Relaxed surfaces of La3Y2Hf5N10 (C2/m)

Miller indices refer to the conventional cell with roughly a = 24.1 Å, b = 3.3 Å, c = 6.9 Å, beta = 95.2°. A slab's termination, or an adsorbate's site, needn't be the most stable one. Unless it was free, the lattice is the bulk crystal's, which may come from another functional.

A (11-2) slab (25 Hf, 15 La, 50 N and 10 Y atoms), relaxed in r2SCAN:
100
Lattice="9.5952 0 0 -1.9736 11.9818 0 0 0 25.6413" pbc="T T F"
La 7.6 9.683 7.821
La 7.258 0.118 7.918
La 5.029 2.508 7.943
N 4.982 9.395 7.879
N 2.656 11.804 7.856
N 2.424 2.386 7.975
N 0.258 0.306 8.102
N 7.48 7.154 8.123
Y 0.409 7.254 8.115
Hf 2.784 9.642 8.147
N 0.515 9.682 8.102
Hf 2.488 0.121 8.16
Hf 0.234 2.543 8.237
N 7.619 2.764 8.156
N 0.237 4.866 8.167
Y 2.721 4.898 8.169
N 5.249 5.055 8.214
N 2.835 7.274 8.192
Hf 7.549 4.945 8.322
Hf 5.132 7.25 8.265
N 2.68 9.552 10.208
N 0.399 11.926 10.211
N 0.137 2.453 10.284
N 5.125 7.225 10.349
Hf 0.129 0.114 10.381
La 4.99 0.198 10.417
Hf 7.461 2.542 10.449
N 7.509 4.925 10.395
Hf 0.44 9.703 10.385
La 5.277 9.815 10.401
N 7.829 9.811 10.42
N 7.549 0.373 10.523
La 2.733 2.541 10.509
Hf 5.156 4.95 10.499
Y 0.415 4.963 10.544
N 2.873 5.1 10.525
Hf 2.793 7.319 10.468
N 0.498 7.388 10.452
Y 7.639 7.39 10.488
N 5.284 2.773 10.578
N 0.078 0.017 12.6
N 0.368 9.617 12.569
N 7.433 2.558 12.666
N 5.19 5.009 12.747
N 2.814 7.296 12.695
La 2.668 0.246 12.821
Hf 7.466 0.246 12.821
Hf 5.206 2.661 12.849
Y 7.656 5.022 12.841
Hf 2.867 5.055 12.834
Hf 0.496 7.419 12.807
Y 5.301 7.451 12.8
Hf 7.752 9.812 12.792
La 2.962 9.882 12.78
La 0.401 2.592 12.861
N 0.549 5.177 12.946
N 7.767 7.465 12.894
N 5.258 0.475 13.041
N 5.525 9.916 12.976
N 2.994 2.856 13.072
N 7.382 0.119 15.118
N 0.489 7.373 15.116
Y 2.947 7.511 15.098
Hf 7.802 7.524 15.143
N 7.673 9.701 15.064
La 0.629 9.932 15.132
La 0.347 0.293 15.224
N 5.129 2.663 15.221
La 7.681 2.659 15.24
N 2.864 5.085 15.189
Y 5.319 5.083 15.154
Hf 0.569 5.155 15.173
N 5.449 7.549 15.247
Hf 5.496 9.932 15.192
Hf 5.208 0.378 15.26
Hf 2.922 2.771 15.256
N 7.832 5.249 15.293
N 2.964 0.548 15.43
N 0.683 2.921 15.433
N 3.225 10.02 15.357
Hf 5.409 7.529 17.319
N 0.528 5.2 17.449
Hf 7.825 5.223 17.376
N 7.709 7.419 17.427
Hf 3.129 9.93 17.404
N 5.078 0.185 17.539
Hf 2.848 0.37 17.481
Hf 0.578 2.831 17.494
N 2.848 2.792 17.539
Y 2.954 5.219 17.526
N 5.478 5.319 17.519
Y 0.641 7.575 17.472
N 3.126 7.608 17.475
N 5.339 9.71 17.485
La 7.673 0.373 17.723
La 7.929 9.966 17.698
N 0.938 10.088 17.666
N 0.707 0.67 17.785
La 5.358 2.791 17.82
N 7.975 3.079 17.763

A (100) slab (5 Hf, 3 La, 10 N and 2 Y atoms), relaxed in r2SCAN with the first 4 atoms held:
20
Lattice="3.3283 0 0 0 6.9106 0 0 0 25.4931" pbc="T T F"
N 0 0.753 12.813
Y 1.664 2.584 12.832
Hf 1.664 6.05 12.857
N 0 4.444 12.965
La 1.664 5.836 7.942
N 0 3.811 7.952
N 0 0.867 8.213
Hf 1.664 2.376 8.261
N 1.664 2.28 10.365
Hf 0 0.736 10.488
La 0 4.281 10.467
N 1.664 6.214 10.585
N 1.664 5.962 15.149
Y 0 0.842 15.171
N 1.664 2.75 15.231
Hf 0 4.424 15.169
Hf 1.664 2.677 17.309
N 0 4.172 17.421
N 0 1.208 17.534
La 1.664 6.129 17.715

A (112) slab (25 Hf, 15 La, 50 N and 10 Y atoms), relaxed in r2SCAN with the first 35 atoms held:
100
Lattice="9.5952 0 0 0.3355 12.1386 0 0 0 27.3204" pbc="T T F"
N 2.807 5.751 11.681
Hf 0.495 5.844 11.782
Y 5.3 5.867 11.793
N 7.774 5.875 11.867
N 0.384 8.034 12.036
La 2.959 8.249 12.244
Hf 7.76 8.191 12.238
N 5.522 8.258 12.406
N 7.706 10.385 12.55
La 0.694 10.569 12.76
Hf 5.492 10.569 12.76
N 3.278 10.752 12.971
N 5.126 0.741 13.114
Hf 2.888 0.808 13.282
La 7.69 0.75 13.277
N 0.669 0.965 13.484
N 2.875 3.124 13.653
Y 5.348 3.131 13.728
Hf 0.558 3.155 13.739
N 7.842 3.247 13.84
N 0.498 5.359 14.045
Hf 7.782 5.451 14.146
Y 2.991 5.475 14.157
N 5.465 5.482 14.232
N 7.67 7.641 14.401
Hf 5.451 7.799 14.603
La 0.65 7.856 14.608
N 3.213 7.866 14.771
N 5.397 9.992 14.914
Hf 3.183 10.176 15.125
La 7.981 10.176 15.125
N 0.969 10.36 15.336
N 2.817 0.348 15.479
Hf 0.579 0.415 15.647
La 5.381 0.358 15.641
La 5.571 11.608 7.895
N 2.518 11.676 7.893
Hf 0.456 11.742 8.141
La 2.734 1.752 8.249
N 7.848 11.738 8.185
N 0.09 1.631 8.469
N 5.299 1.773 8.651
Hf 7.49 1.723 8.805
N 7.488 3.904 9.098
Y 0.382 3.969 9.121
N 2.909 4.045 9.191
Hf 5.221 3.939 9.273
N 5.129 6.073 9.44
Y 7.646 6.236 9.531
Hf 2.849 6.177 9.638
N 0.497 6.269 9.583
N 2.657 8.311 9.718
La 5.273 8.554 9.798
Hf 0.5 8.434 10.003
N 7.847 8.633 10.012
N 0.401 10.768 10.004
La 2.972 10.875 10.177
Hf 7.811 10.853 10.32
N 5.592 11.138 10.399
N 7.41 1.156 10.763
Hf 5.137 1.145 10.922
La 0.427 1.174 10.989
N 2.969 1.334 11.005
N 5.177 3.484 11.3
Hf 2.842 3.495 11.4
Y 7.691 3.527 11.471
N 0.566 3.645 11.451
N 7.963 0.555 15.84
N 0.555 2.698 16.025
Y 3.015 2.685 15.978
Hf 7.852 2.776 16.024
N 5.534 2.86 16.16
N 7.766 4.983 16.428
Y 0.633 5.063 16.383
Hf 5.507 5.118 16.444
N 3.15 5.074 16.531
N 5.339 7.263 16.941
Hf 3.135 7.512 17.02
La 7.953 7.576 17.159
N 0.909 7.491 17.281
N 3.064 9.636 17.322
Hf 0.855 9.941 17.366
La 5.729 9.871 17.563
N 8.328 10.089 17.674
Hf 7.847 0.088 17.857
N 0.881 12.093 17.862
La 3.42 12.081 18.134
N 5.679 0.251 18.203
Hf 5.506 2.381 18.199
Y 0.667 2.311 18.326
N 7.842 2.319 18.27
N 3.214 2.437 18.367
Hf 3.148 4.583 18.532
N 0.877 4.627 18.722
N 5.416 4.577 18.699
Y 7.893 4.583 18.782
Hf 0.838 6.622 19.163
N 3.062 6.646 19.16
N 8.362 6.669 19.413
La 5.412 6.839 19.468
